Relaxed structures from a DFT study of an adlayer of CH on Si-terminated TaSi2(10-12)

They can include metastable forms and reference structures, such as a clean host or a free molecule. Learned potentials proposed many of the starting structures, and made any amorphous part.

A slab (C12H12Si60Ta27), relaxed in rev-vdW-DF2 with the first 45 atoms held:
111
Lattice="14.3049 0 0 -4.6427 10.6756 0 0 0 22.5" pbc="T T F"
Si 10.787 1.638 6
Si 6.519 2.264 6.038
Si -0.298 5.197 6
Si 9.74 5.822 6.038
Si 2.923 8.755 6
Si -1.344 9.381 6.038
Si 13.721 0.529 6.488
Si 2.636 4.087 6.488
Si 5.857 7.646 6.488
Ta 8.317 0.564 6.88
Si 4.068 1.101 6.86
Ta 11.538 4.123 6.88
Si 7.289 4.66 6.86
Ta 0.454 7.681 6.88
Si 10.509 8.218 6.86
Ta 0.257 3.004 7.31
Ta 3.478 6.563 7.31
Ta 6.698 10.121 7.31
Ta 1.67 0.107 7.74
Ta 4.891 3.665 7.74
Ta 8.112 7.224 7.74
Si 9.069 3.049 7.759
Si -2.015 6.607 7.759
Si 1.205 10.166 7.759
Si 12.182 1.921 8.132
Si 1.098 5.48 8.132
Si 4.319 9.038 8.132
Si 6.761 2.045 8.581
Si 2.493 2.671 8.62
Si 9.981 5.604 8.581
Si 5.714 6.229 8.62
Si -1.103 9.162 8.581
Si 8.935 9.788 8.62
Si 9.695 0.936 9.069
Si -1.389 4.494 9.069
Si 1.831 8.053 9.069
Si 0.042 1.508 9.442
Si 3.263 5.067 9.442
Si 6.483 8.625 9.442
Ta 4.291 0.971 9.461
Ta 7.512 4.53 9.461
Ta 10.733 8.088 9.461
Ta 10.536 3.411 9.891
Ta -0.548 6.97 9.891
Ta 2.672 10.528 9.891
Ta 11.927 0.485 10.304
Ta 0.843 4.044 10.304
Ta 4.064 7.603 10.304
Si 5.052 3.419 10.362
Si 8.272 6.978 10.362
Si -2.812 10.536 10.362
Si 8.169 2.327 10.665
Si 11.39 5.886 10.666
Si 0.306 9.444 10.665
Si 2.73 2.451 11.217
Si 12.782 3.009 11.207
Si 5.95 6.01 11.217
Si 1.698 6.568 11.207
Si 9.171 9.568 11.217
Si 4.919 10.126 11.207
Si 5.674 1.307 11.65
Si 8.895 4.865 11.649
Si -2.189 8.422 11.651
Si 10.292 1.914 11.991
Si -0.792 5.471 11.991
Si 2.428 9.03 11.991
Ta 0.308 1.335 12.142
Ta 3.529 4.893 12.141
Ta 6.749 8.452 12.142
Ta 3.304 0.155 12.499
Ta 6.525 3.714 12.499
Ta 9.745 7.272 12.5
Ta 7.911 0.972 12.807
Ta 11.131 4.53 12.807
Ta 0.047 8.088 12.807
Si 12.187 0.507 12.887
Si 1.103 4.065 12.887
Si 4.323 7.623 12.887
Si 4.066 2.408 13.353
Si 7.286 5.966 13.352
Si -3.798 9.525 13.352
C 1.614 0.397 13.832
Si 12.734 2.702 13.819
C 4.835 3.956 13.832
Si 1.649 6.261 13.819
C 8.055 7.514 13.832
Si 4.87 9.819 13.818
C 0.247 2.868 13.967
C 3.468 6.427 13.968
C 6.688 9.985 13.967
C 7.813 2.777 14.138
Si 9.634 2.88 14.056
C 11.033 6.335 14.137
Si -1.45 6.438 14.054
C -0.051 9.894 14.138
Si 1.771 9.996 14.055
H 1.586 0.771 14.859
H 0.719 2.648 14.932
C 11.276 3.09 14.882
H 4.807 4.33 14.859
H 3.939 6.206 14.933
C 0.191 6.648 14.882
H 8.027 7.888 14.859
H 7.16 9.765 14.933
C 3.412 10.206 14.882
H 7.363 2.692 15.139
H 10.583 6.25 15.139
H -0.501 9.809 15.14
H 8.171 0.037 15.849
H 11.392 3.596 15.849
H 0.308 7.155 15.849

A slab (C15H15Si60Ta27), relaxed in rev-vdW-DF2 with the first 45 atoms held:
117
Lattice="14.3049 0 0 -4.6427 10.6756 0 0 0 22.5" pbc="T T F"
Si 10.787 1.638 6
Si 6.519 2.264 6.038
Si -0.298 5.197 6
Si 9.74 5.822 6.038
Si 2.923 8.755 6
Si -1.344 9.381 6.038
Si 13.721 0.529 6.488
Si 2.636 4.087 6.488
Si 5.857 7.646 6.488
Ta 8.317 0.564 6.88
Si 4.068 1.101 6.86
Ta 11.538 4.123 6.88
Si 7.289 4.66 6.86
Ta 0.454 7.681 6.88
Si 10.509 8.218 6.86
Ta 0.257 3.004 7.31
Ta 3.478 6.563 7.31
Ta 6.698 10.121 7.31
Ta 1.67 0.107 7.74
Ta 4.891 3.665 7.74
Ta 8.112 7.224 7.74
Si 9.069 3.049 7.759
Si -2.015 6.607 7.759
Si 1.205 10.166 7.759
Si 12.182 1.921 8.132
Si 1.098 5.48 8.132
Si 4.319 9.038 8.132
Si 6.761 2.045 8.581
Si 2.493 2.671 8.62
Si 9.981 5.604 8.581
Si 5.714 6.229 8.62
Si -1.103 9.162 8.581
Si 8.935 9.788 8.62
Si 9.695 0.936 9.069
Si -1.389 4.494 9.069
Si 1.831 8.053 9.069
Si 0.042 1.508 9.442
Si 3.263 5.067 9.442
Si 6.483 8.625 9.442
Ta 4.291 0.971 9.461
Ta 7.512 4.53 9.461
Ta 10.733 8.088 9.461
Ta 10.536 3.411 9.891
Ta -0.548 6.97 9.891
Ta 2.672 10.528 9.891
Ta 11.93 0.521 10.298
Ta 0.864 4.073 10.329
Si 8.234 7.026 10.273
Ta 4.061 7.633 10.326
Si -2.857 10.555 10.318
Si 5.078 3.481 10.37
Si 8.15 2.317 10.703
Si 11.403 5.867 10.652
Si 0.271 9.416 10.749
Si 12.849 2.995 11.089
Si 1.757 6.524 11.058
Si 4.937 10.165 11.082
Si 2.747 2.482 11.209
Si 6.006 6.051 11.187
Si 9.171 9.586 11.233
Si -2.181 8.468 11.53
Si 5.628 1.373 11.685
Si 8.873 4.936 11.711
Ta 6.72 8.559 11.969
Ta 0.363 1.319 12.085
Si 10.308 1.904 12.081
Ta 3.57 4.946 12.139
Si 2.468 8.986 12.064
Si -0.845 5.525 12.164
Ta 9.776 7.32 12.324
Ta 3.281 0.237 12.426
Ta 6.603 3.823 12.603
Ta 11.142 4.429 12.786
Ta 7.848 0.924 12.896
Si 12.38 0.573 12.973
Si 1.212 4.243 12.976
Si 4.502 7.776 12.973
Ta -0.078 8.191 13.188
Si 4.12 2.532 13.332
Si 7.445 6.594 13.296
Si -1.247 2.943 13.482
Si 1.917 6.623 13.461
Si 5.21 10.131 13.503
C 1.449 0.108 13.673
C 11.351 2.22 13.687
C 3.496 9.457 13.711
C 4.884 4.104 13.773
C 0.226 5.9 13.758
Si -3.005 8.972 13.78
C 0.508 2.813 13.89
C 3.645 6.466 13.927
C 6.96 9.855 13.896
Si 5.444 0.059 13.977
C 8.072 2.559 14.114
Si 8.813 4.223 14.341
C 9.692 7.701 14.306
C 3.985 1.109 14.436
C 7.294 5.234 14.44
Si 11.122 6.417 14.479
H 10.847 2.036 14.64
H 2.982 9.168 14.63
H 1.459 0.567 14.672
H -0.214 5.644 14.727
C -1.87 7.778 14.716
H 4.815 4.398 14.824
C 0.731 9.027 14.787
H 0.852 2.503 14.883
H 3.949 6.187 14.938
H 7.322 9.487 14.86
H 7.565 2.142 15.022
C 10.497 4.746 14.967
H 9.286 8.092 15.249
H 6.686 5.213 15.349
H 3.472 1.032 15.398
H 10.96 4.08 15.702
H -1.562 8.033 15.739
H 1.161 8.915 15.792

A slab (C15H15Si60Ta27), relaxed in rev-vdW-DF2 with the first 45 atoms held:
117
Lattice="14.3049 0 0 -4.6427 10.6756 0 0 0 22.5" pbc="T T F"
Si 10.787 1.638 6
Si 6.519 2.264 6.038
Si -0.298 5.197 6
Si 9.74 5.822 6.038
Si 2.923 8.755 6
Si -1.344 9.381 6.038
Si 13.721 0.529 6.488
Si 2.636 4.087 6.488
Si 5.857 7.646 6.488
Ta 8.317 0.564 6.88
Si 4.068 1.101 6.86
Ta 11.538 4.123 6.88
Si 7.289 4.66 6.86
Ta 0.454 7.681 6.88
Si 10.509 8.218 6.86
Ta 0.257 3.004 7.31
Ta 3.478 6.563 7.31
Ta 6.698 10.121 7.31
Ta 1.67 0.107 7.74
Ta 4.891 3.665 7.74
Ta 8.112 7.224 7.74
Si 9.069 3.049 7.759
Si -2.015 6.607 7.759
Si 1.205 10.166 7.759
Si 12.182 1.921 8.132
Si 1.098 5.48 8.132
Si 4.319 9.038 8.132
Si 6.761 2.045 8.581
Si 2.493 2.671 8.62
Si 9.981 5.604 8.581
Si 5.714 6.229 8.62
Si -1.103 9.162 8.581
Si 8.935 9.788 8.62
Si 9.695 0.936 9.069
Si -1.389 4.494 9.069
Si 1.831 8.053 9.069
Si 0.042 1.508 9.442
Si 3.263 5.067 9.442
Si 6.483 8.625 9.442
Ta 4.291 0.971 9.461
Ta 7.512 4.53 9.461
Ta 10.733 8.088 9.461
Ta 10.536 3.411 9.891
Ta -0.548 6.97 9.891
Ta 2.672 10.528 9.891
Ta 11.935 0.529 10.303
Si 8.245 7.019 10.278
Ta 4.069 7.628 10.345
Si -2.845 10.57 10.314
Si 5.061 3.467 10.371
Ta 0.876 4.121 10.363
Si 11.428 5.863 10.647
Si 8.142 2.299 10.691
Si 0.277 9.44 10.686
Si 4.969 10.112 11.041
Si 12.858 3.012 11.074
Si 2.757 2.493 11.25
Si 5.992 6.034 11.18
Si 1.71 6.62 11.179
Si 9.216 9.636 11.176
Si -2.176 8.444 11.473
Si 5.632 1.369 11.654
Si 8.861 4.936 11.705
Ta 0.388 1.357 12.071
Si 10.308 1.918 12.105
Ta 3.575 4.948 12.131
Ta 6.801 8.548 12.082
Si 2.409 8.984 12.089
Si -0.821 5.567 12.243
Ta 9.696 7.356 12.318
Ta 3.314 0.211 12.405
Ta 6.569 3.778 12.584
Ta 11.137 4.427 12.736
Ta 7.834 0.913 12.876
Ta -0.117 8.111 12.911
Si 12.394 0.674 12.98
Si 4.468 7.762 12.996
Si 1.255 4.427 13.112
Si 7.272 6.36 13.29
Si 4.22 2.41 13.404
Si 5.204 10.179 13.434
Si -1.191 3.048 13.464
C 1.451 0.109 13.637
C 11.396 2.32 13.691
Si -2.952 8.968 13.654
C 3.549 9.448 13.701
C 4.814 4.067 13.767
C 8.396 7.795 13.777
C 0.558 2.87 13.864
C 0.408 5.983 13.902
C 3.474 6.498 13.924
C 6.921 9.996 13.906
C 8.229 2.547 14.007
Si 0.888 10.455 14.026
Si 8.912 4.246 14.333
Si 11.211 6.434 14.288
Si 1.785 7.18 14.331
C 4.102 0.922 14.453
C 7.249 5.022 14.468
H 10.904 2.121 14.65
C -1.892 7.814 14.647
H 1.44 0.517 14.66
H -0.288 5.754 14.726
H 3.089 9.257 14.675
H 4.779 4.393 14.81
H 3.946 6.115 14.841
H 8.23 8.026 14.834
H 7.799 1.971 14.889
H 0.868 2.513 14.854
C 0.937 8.751 14.884
H 7.209 9.698 14.916
C 10.491 4.921 15.048
H 3.555 0.847 15.399
H 6.691 4.966 15.407
H -1.534 8.04 15.658
H 11.026 4.333 15.806
H 0.323 8.698 15.793

A slab (C15H15Si60Ta27), relaxed in rev-vdW-DF2 with the first 45 atoms held:
117
Lattice="14.3049 0 0 -4.6427 10.6756 0 0 0 22.5" pbc="T T F"
Si 10.787 1.638 6
Si 6.519 2.264 6.038
Si -0.298 5.197 6
Si 9.74 5.822 6.038
Si 2.923 8.755 6
Si -1.344 9.381 6.038
Si 13.721 0.529 6.488
Si 2.636 4.087 6.488
Si 5.857 7.646 6.488
Ta 8.317 0.564 6.88
Si 4.068 1.101 6.86
Ta 11.538 4.123 6.88
Si 7.289 4.66 6.86
Ta 0.454 7.681 6.88
Si 10.509 8.218 6.86
Ta 0.257 3.004 7.31
Ta 3.478 6.563 7.31
Ta 6.698 10.121 7.31
Ta 1.67 0.107 7.74
Ta 4.891 3.665 7.74
Ta 8.112 7.224 7.74
Si 9.069 3.049 7.759
Si -2.015 6.607 7.759
Si 1.205 10.166 7.759
Si 12.182 1.921 8.132
Si 1.098 5.48 8.132
Si 4.319 9.038 8.132
Si 6.761 2.045 8.581
Si 2.493 2.671 8.62
Si 9.981 5.604 8.581
Si 5.714 6.229 8.62
Si -1.103 9.162 8.581
Si 8.935 9.788 8.62
Si 9.695 0.936 9.069
Si -1.389 4.494 9.069
Si 1.831 8.053 9.069
Si 0.042 1.508 9.442
Si 3.263 5.067 9.442
Si 6.483 8.625 9.442
Ta 4.291 0.971 9.461
Ta 7.512 4.53 9.461
Ta 10.733 8.088 9.461
Ta 10.536 3.411 9.891
Ta -0.548 6.97 9.891
Ta 2.672 10.528 9.891
Ta 11.953 0.526 10.338
Si 5.029 3.449 10.33
Ta 0.868 4.084 10.338
Si 8.25 7.008 10.33
Ta 4.089 7.643 10.338
Si -2.834 10.566 10.331
Si 8.151 2.327 10.664
Si 11.372 5.885 10.663
Si 0.288 9.444 10.664
Si 12.833 3.039 11.134
Si 1.749 6.598 11.134
Si 4.969 10.157 11.135
Si 2.79 2.497 11.22
Si 6.01 6.056 11.22
Si 9.231 9.614 11.22
Si 5.639 1.346 11.622
Si 8.859 4.904 11.623
Si -2.225 8.463 11.623
Ta 0.38 1.387 12.13
Si 10.354 1.894 12.072
Ta 3.6 4.945 12.13
Si -0.73 5.452 12.073
Ta 6.821 8.504 12.13
Si 2.491 9.011 12.072
Ta 3.3 0.234 12.427
Ta 6.52 3.793 12.426
Ta 9.741 7.351 12.427
Ta 7.855 0.882 12.754
Ta 11.076 4.441 12.754
Ta -0.008 8 12.754
Si 12.348 0.82 13.058
Si 1.264 4.378 13.058
Si 4.485 7.937 13.059
Si 4.316 2.414 13.411
Si 7.535 5.972 13.411
Si -3.549 9.531 13.41
C 1.601 0.536 13.759
C 11.611 2.419 13.828
C 4.821 4.095 13.759
C 0.526 5.977 13.828
C 8.042 7.653 13.759
C 3.748 9.536 13.829
C 0.314 2.979 13.853
C 3.535 6.537 13.853
C 6.756 10.096 13.853
Si 8.837 3.327 13.966
Si -2.248 6.885 13.965
Si 0.974 10.443 13.965
Si 9.711 0.072 14.286
Si -1.374 3.63 14.285
Si 1.847 7.189 14.285
C 4.233 0.909 14.445
C 7.454 4.468 14.446
C 10.674 8.027 14.445
H 10.92 2.201 14.655
H -0.165 5.76 14.655
H 3.056 9.318 14.656
H 1.635 0.865 14.802
C 8.733 1.605 14.763
H 0.777 2.599 14.778
H 4.855 4.424 14.801
C 11.953 5.163 14.763
H 3.998 6.157 14.778
H 8.076 7.982 14.801
C 0.87 8.722 14.763
H 7.219 9.716 14.778
H 3.696 0.825 15.394
H 6.916 4.383 15.394
H 10.137 7.942 15.394
H 8.071 1.56 15.641
H 11.292 5.119 15.642
H 0.208 8.677 15.641

A slab (C16H16Si60Ta27), relaxed in rev-vdW-DF2 with the first 45 atoms held:
119
Lattice="14.3049 0 0 -4.6427 10.6756 0 0 0 22.5" pbc="T T F"
Si 10.787 1.638 6
Si 6.519 2.264 6.038
Si -0.298 5.197 6
Si 9.74 5.822 6.038
Si 2.923 8.755 6
Si -1.344 9.381 6.038
Si 13.721 0.529 6.488
Si 2.636 4.087 6.488
Si 5.857 7.646 6.488
Ta 8.317 0.564 6.88
Si 4.068 1.101 6.86
Ta 11.538 4.123 6.88
Si 7.289 4.66 6.86
Ta 0.454 7.681 6.88
Si 10.509 8.218 6.86
Ta 0.257 3.004 7.31
Ta 3.478 6.563 7.31
Ta 6.698 10.121 7.31
Ta 1.67 0.107 7.74
Ta 4.891 3.665 7.74
Ta 8.112 7.224 7.74
Si 9.069 3.049 7.759
Si -2.015 6.607 7.759
Si 1.205 10.166 7.759
Si 12.182 1.921 8.132
Si 1.098 5.48 8.132
Si 4.319 9.038 8.132
Si 6.761 2.045 8.581
Si 2.493 2.671 8.62
Si 9.981 5.604 8.581
Si 5.714 6.229 8.62
Si -1.103 9.162 8.581
Si 8.935 9.788 8.62
Si 9.695 0.936 9.069
Si -1.389 4.494 9.069
Si 1.831 8.053 9.069
Si 0.042 1.508 9.442
Si 3.263 5.067 9.442
Si 6.483 8.625 9.442
Ta 4.291 0.971 9.461
Ta 7.512 4.53 9.461
Ta 10.733 8.088 9.461
Ta 10.536 3.411 9.891
Ta -0.548 6.97 9.891
Ta 2.672 10.528 9.891
Ta 11.929 0.52 10.293
Si 8.244 7.019 10.266
Si -2.838 10.571 10.319
Si 5.077 3.474 10.376
Ta 0.876 4.125 10.356
Ta 4.066 7.612 10.374
Si 8.149 2.292 10.7
Si 11.399 5.878 10.654
Si 0.255 9.447 10.687
Si 12.854 3.005 11.063
Si 4.958 10.092 11.075
Si 6.022 6.028 11.163
Si 1.701 6.634 11.192
Si 9.207 9.637 11.23
Si 2.773 2.498 11.251
Si -2.244 8.462 11.52
Si 5.642 1.372 11.655
Si 8.892 4.91 11.686
Ta 6.839 8.589 12.002
Ta 0.407 1.37 12.071
Si 10.309 1.914 12.098
Si 2.377 9.004 12.096
Ta 3.567 4.942 12.151
Si -0.832 5.561 12.17
Ta 3.308 0.233 12.427
Ta 9.7 7.345 12.36
Ta 6.614 3.781 12.581
Ta 11.145 4.442 12.756
Si 12.421 0.7 12.943
Ta 7.853 0.877 12.884
Ta -0.158 8.116 12.902
Si 1.221 4.447 13.088
Si 4.309 7.572 13.089
Si 4.285 2.436 13.415
Si 7.316 6.41 13.358
Si -1.2 3.044 13.452
Si 5.241 10.139 13.453
C 1.473 0.165 13.674
C 11.396 2.3 13.67
C 3.591 9.346 13.694
C 0.556 2.887 13.846
C 4.858 4.111 13.767
C 5.975 7.554 13.803
Si -3.008 9.027 13.764
C 7.02 10.003 13.833
C 0.253 5.96 13.851
C 8.255 2.482 14.03
C 3.223 6.367 13.991
Si 0.903 10.436 14.006
C 9.713 7.774 14.317
Si 8.967 4.147 14.357
Si 11.153 6.438 14.438
Si 1.616 7.123 14.406
C 4.155 0.944 14.452
C 7.398 5.019 14.469
H 10.928 2.076 14.635
H -0.455 5.676 14.646
C -1.864 7.823 14.643
H 1.492 0.617 14.678
H 3.111 9.22 14.671
H 0.86 2.547 14.844
H 4.845 4.467 14.802
H 6.017 7.964 14.824
H 7.379 9.597 14.781
H 7.841 1.866 14.894
H 3.763 6.051 14.894
C 0.895 8.757 14.898
C 10.581 4.786 15.021
H 9.432 8.14 15.314
H 3.619 0.869 15.405
H 6.799 4.994 15.385
H -1.473 8.04 15.644
H 11.15 4.153 15.71
H 0.265 8.767 15.796

A slab (C16H16Si60Ta27), relaxed in rev-vdW-DF2 with the first 45 atoms held:
119
Lattice="14.3049 0 0 -4.6427 10.6756 0 0 0 22.5" pbc="T T F"
Si 10.787 1.638 6
Si 6.519 2.264 6.038
Si -0.298 5.197 6
Si 9.74 5.822 6.038
Si 2.923 8.755 6
Si -1.344 9.381 6.038
Si 13.721 0.529 6.488
Si 2.636 4.087 6.488
Si 5.857 7.646 6.488
Ta 8.317 0.564 6.88
Si 4.068 1.101 6.86
Ta 11.538 4.123 6.88
Si 7.289 4.66 6.86
Ta 0.454 7.681 6.88
Si 10.509 8.218 6.86
Ta 0.257 3.004 7.31
Ta 3.478 6.563 7.31
Ta 6.698 10.121 7.31
Ta 1.67 0.107 7.74
Ta 4.891 3.665 7.74
Ta 8.112 7.224 7.74
Si 9.069 3.049 7.759
Si -2.015 6.607 7.759
Si 1.205 10.166 7.759
Si 12.182 1.921 8.132
Si 1.098 5.48 8.132
Si 4.319 9.038 8.132
Si 6.761 2.045 8.581
Si 2.493 2.671 8.62
Si 9.981 5.604 8.581
Si 5.714 6.229 8.62
Si -1.103 9.162 8.581
Si 8.935 9.788 8.62
Si 9.695 0.936 9.069
Si -1.389 4.494 9.069
Si 1.831 8.053 9.069
Si 0.042 1.508 9.442
Si 3.263 5.067 9.442
Si 6.483 8.625 9.442
Ta 4.291 0.971 9.461
Ta 7.512 4.53 9.461
Ta 10.733 8.088 9.461
Ta 10.536 3.411 9.891
Ta -0.548 6.97 9.891
Ta 2.672 10.528 9.891
Ta 11.95 0.545 10.319
Si 8.26 7.003 10.27
Si -2.834 10.56 10.338
Si 5.068 3.465 10.368
Ta 0.867 4.108 10.361
Ta 4.084 7.608 10.359
Si 8.162 2.308 10.712
Si 11.379 5.893 10.656
Si 0.255 9.45 10.657
Si 4.986 10.064 11.036
Si 12.818 3.089 11.15
Si 6.027 6.021 11.185
Si 1.734 6.605 11.159
Si 2.788 2.486 11.255
Si 9.224 9.645 11.265
Si 8.865 4.872 11.626
Si -2.297 8.468 11.622
Si 5.617 1.346 11.651
Ta 6.887 8.564 12.023
Ta 0.407 1.427 12.095
Si 10.407 1.944 12.126
Si -0.818 5.553 12.149
Si 2.423 8.986 12.068
Ta 3.563 4.923 12.175
Ta 9.697 7.311 12.357
Ta 3.272 0.188 12.468
Ta 6.559 3.763 12.557
Ta 7.843 0.835 12.821
Ta 11.088 4.509 12.769
Ta -0.05 8.136 12.813
Si 12.457 0.88 13.059
Si 1.167 4.419 13.088
Si 4.345 7.619 13.097
Si 4.252 2.427 13.417
Si 7.327 6.413 13.384
Si 5.299 10.243 13.398
C 1.321 0.253 13.695
C 3.665 9.395 13.676
C 11.498 2.372 13.807
C 4.853 4.086 13.808
C 0.294 6.02 13.789
C 6.007 7.594 13.821
C 7.078 10.042 13.768
C 0.26 2.993 13.889
Si -3.309 9.105 13.91
Si 8.866 3.959 13.996
C 3.289 6.359 13.966
Si 0.946 10.453 14.001
C 7.899 2.396 14.138
Si -1.457 3.585 14.297
Si 1.694 7.144 14.334
C -1.719 8.175 14.329
C 4.123 0.899 14.437
Si -2.859 6.665 14.403
C 7.458 5.012 14.471
H 10.803 2.105 14.62
H -0.384 5.828 14.641
C 9.879 7.766 14.551
H 3.167 9.287 14.647
H 1.38 0.729 14.689
H 7.367 9.649 14.749
H 0.752 2.568 14.778
H 4.835 4.424 14.849
H 6.048 8.017 14.836
H 3.816 6.069 14.886
C 0.989 8.759 14.858
C 11.783 4.945 15.023
H 7.386 2.34 15.115
H 9.031 7.722 15.242
H 3.63 0.853 15.415
H 6.89 4.889 15.396
H -1.415 8.405 15.369
H 0.314 8.71 15.722
H 11.121 4.612 15.837

A slab (C16H16Si60Ta27), relaxed in rev-vdW-DF2 with the first 45 atoms held:
119
Lattice="14.3049 0 0 -4.6427 10.6756 0 0 0 22.5" pbc="T T F"
Si 10.787 1.638 6
Si 6.519 2.264 6.038
Si -0.298 5.197 6
Si 9.74 5.822 6.038
Si 2.923 8.755 6
Si -1.344 9.381 6.038
Si 13.721 0.529 6.488
Si 2.636 4.087 6.488
Si 5.857 7.646 6.488
Ta 8.317 0.564 6.88
Si 4.068 1.101 6.86
Ta 11.538 4.123 6.88
Si 7.289 4.66 6.86
Ta 0.454 7.681 6.88
Si 10.509 8.218 6.86
Ta 0.257 3.004 7.31
Ta 3.478 6.563 7.31
Ta 6.698 10.121 7.31
Ta 1.67 0.107 7.74
Ta 4.891 3.665 7.74
Ta 8.112 7.224 7.74
Si 9.069 3.049 7.759
Si -2.015 6.607 7.759
Si 1.205 10.166 7.759
Si 12.182 1.921 8.132
Si 1.098 5.48 8.132
Si 4.319 9.038 8.132
Si 6.761 2.045 8.581
Si 2.493 2.671 8.62
Si 9.981 5.604 8.581
Si 5.714 6.229 8.62
Si -1.103 9.162 8.581
Si 8.935 9.788 8.62
Si 9.695 0.936 9.069
Si -1.389 4.494 9.069
Si 1.831 8.053 9.069
Si 0.042 1.508 9.442
Si 3.263 5.067 9.442
Si 6.483 8.625 9.442
Ta 4.291 0.971 9.461
Ta 7.512 4.53 9.461
Ta 10.733 8.088 9.461
Ta 10.536 3.411 9.891
Ta -0.548 6.97 9.891
Ta 2.672 10.528 9.891
Ta 11.931 0.518 10.312
Si 8.284 7.043 10.28
Ta 4.069 7.604 10.331
Si -2.828 10.578 10.323
Si 5.064 3.458 10.362
Ta 0.867 4.102 10.366
Si 8.137 2.307 10.722
Si 11.382 5.874 10.659
Si 0.294 9.432 10.679
Si 2.802 2.457 11.209
Si 12.826 3.057 11.155
Si 6.045 6.062 11.183
Si 1.704 6.614 11.161
Si 9.232 9.642 11.263
Si 4.947 10.147 11.271
Si -2.246 8.49 11.52
Si 5.725 1.344 11.637
Si 8.879 4.911 11.626
Ta 6.875 8.615 11.978
Ta 0.437 1.401 12.092
Si 10.368 1.894 12.062
Si 2.389 9.004 12.079
Ta 3.535 4.878 12.153
Si -0.85 5.519 12.154
Ta 3.359 0.228 12.403
Ta 9.739 7.346 12.438
Ta 6.573 3.799 12.534
Ta 11.095 4.455 12.757
Si 4.147 7.401 12.929
Ta -0.144 8.086 12.867
Ta 8.013 0.741 13.033
Si 12.468 0.815 13.014
Si 1.134 4.351 13.081
Si 4.4 2.343 13.443
Si 7.265 6.577 13.359
C 1.512 0.243 13.677
C 11.416 2.273 13.737
C 4.825 4.059 13.773
C 0.26 5.941 13.796
Si -2.99 9.096 13.774
C 7.342 9.967 13.841
C 0.242 2.91 13.896
C 5.678 7.8 13.852
Si 8.798 4.092 13.995
C 3.21 6.215 13.992
Si 5.55 9.707 13.956
Si 1.063 10.307 13.988
C 7.788 2.551 14.057
Si -1.494 3.451 14.258
Si 1.663 7.078 14.309
C 7.362 5.173 14.436
Si -2.723 6.486 14.369
C 9.977 7.659 14.433
C 4.329 0.823 14.455
H 10.731 2.006 14.556
C -1.672 8.028 14.573
H 7.98 9.473 14.583
H 1.597 0.699 14.678
H -0.381 5.714 14.666
C 4.196 10.653 14.706
H 0.738 2.498 14.789
H 4.817 4.385 14.818
H 3.8 6.04 14.9
H 5.721 7.505 14.914
C 1.054 8.685 14.9
H 7.291 2.452 15.041
C 11.802 4.793 15.066
H 3.789 0.745 15.406
H 6.805 5.005 15.362
H 9.755 7.976 15.463
H -1.36 8.24 15.602
H 8.846 0.142 15.79
H 11.094 4.454 15.835
H 0.45 8.675 15.814

A slab (C16H16Si60Ta27), relaxed in rev-vdW-DF2 with the first 45 atoms held:
119
Lattice="14.3049 0 0 -4.6427 10.6756 0 0 0 22.5" pbc="T T F"
Si 10.787 1.638 6
Si 6.519 2.264 6.038
Si -0.298 5.197 6
Si 9.74 5.822 6.038
Si 2.923 8.755 6
Si -1.344 9.381 6.038
Si 13.721 0.529 6.488
Si 2.636 4.087 6.488
Si 5.857 7.646 6.488
Ta 8.317 0.564 6.88
Si 4.068 1.101 6.86
Ta 11.538 4.123 6.88
Si 7.289 4.66 6.86
Ta 0.454 7.681 6.88
Si 10.509 8.218 6.86
Ta 0.257 3.004 7.31
Ta 3.478 6.563 7.31
Ta 6.698 10.121 7.31
Ta 1.67 0.107 7.74
Ta 4.891 3.665 7.74
Ta 8.112 7.224 7.74
Si 9.069 3.049 7.759
Si -2.015 6.607 7.759
Si 1.205 10.166 7.759
Si 12.182 1.921 8.132
Si 1.098 5.48 8.132
Si 4.319 9.038 8.132
Si 6.761 2.045 8.581
Si 2.493 2.671 8.62
Si 9.981 5.604 8.581
Si 5.714 6.229 8.62
Si -1.103 9.162 8.581
Si 8.935 9.788 8.62
Si 9.695 0.936 9.069
Si -1.389 4.494 9.069
Si 1.831 8.053 9.069
Si 0.042 1.508 9.442
Si 3.263 5.067 9.442
Si 6.483 8.625 9.442
Ta 4.291 0.971 9.461
Ta 7.512 4.53 9.461
Ta 10.733 8.088 9.461
Ta 10.536 3.411 9.891
Ta -0.548 6.97 9.891
Ta 2.672 10.528 9.891
Ta 11.939 0.498 10.312
Si 5.052 3.466 10.305
Si 8.274 7.021 10.328
Ta 4.088 7.655 10.326
Ta 0.844 4.06 10.366
Si -2.81 10.557 10.377
Si 8.164 2.324 10.609
Si 11.361 5.875 10.697
Si 0.275 9.438 10.684
Si 4.949 10.178 11.145
Si 2.788 2.498 11.226
Si 12.79 2.986 11.162
Si 6.036 6.095 11.226
Si 1.745 6.527 11.172
Si 9.257 9.568 11.192
Si 5.62 1.337 11.612
Si 8.883 4.925 11.604
Si -2.163 8.426 11.63
Si 10.272 1.861 12.014
Si -0.88 5.443 12.029
Ta 0.314 1.316 12.134
Ta 3.69 5.015 12.095
Ta 6.835 8.539 12.108
Si 2.455 9.068 12.107
Ta 6.581 3.793 12.362
Ta 9.781 7.317 12.446
Ta 3.332 0.207 12.545
Ta 7.832 0.985 12.73
Ta 11.022 4.359 12.765
Ta 0.12 8.012 12.864
Si 12.282 0.643 13.012
Si 0.744 3.803 12.958
Si 4.512 8.073 13.016
Si 7.545 5.974 13.403
Si 3.475 2.931 13.542
C 4.988 3.985 13.617
Si -3.334 9.276 13.551
C 11.318 2.174 13.656
Si 2.092 6.417 13.662
C 8.06 7.661 13.723
C 1.46 0.365 13.76
C -0.84 6.293 13.762
C 3.919 6.549 13.784
C 3.531 9.556 13.78
Si 8.767 3.284 13.947
C 2.19 4.426 13.86
C 6.627 10.005 13.907
Si 5.515 0.705 14.015
C 0.123 9.678 14.033
C -0.122 2.659 14.073
Si 9.577 0.027 14.266
Si -2.592 6.36 14.393
C 3.866 1.466 14.492
H 10.603 1.947 14.473
Si 12.526 3.246 14.499
C 7.498 4.51 14.47
H -0.342 5.626 14.484
H 2.833 9.274 14.583
H 4.977 4.311 14.669
H 4.337 6.187 14.733
C 10.782 7.88 14.677
H 1.454 0.722 14.795
C 8.709 1.587 14.818
H 8.115 7.994 14.764
H 7.083 9.608 14.825
H 0.528 2.483 14.942
H 2.277 4.382 14.965
H -0.373 9.43 14.999
C 11.504 4.669 15.085
H 3.404 1.126 15.422
H 6.921 4.406 15.394
H 10.083 7.946 15.517
H 8.027 1.547 15.678
H 10.682 4.422 15.768
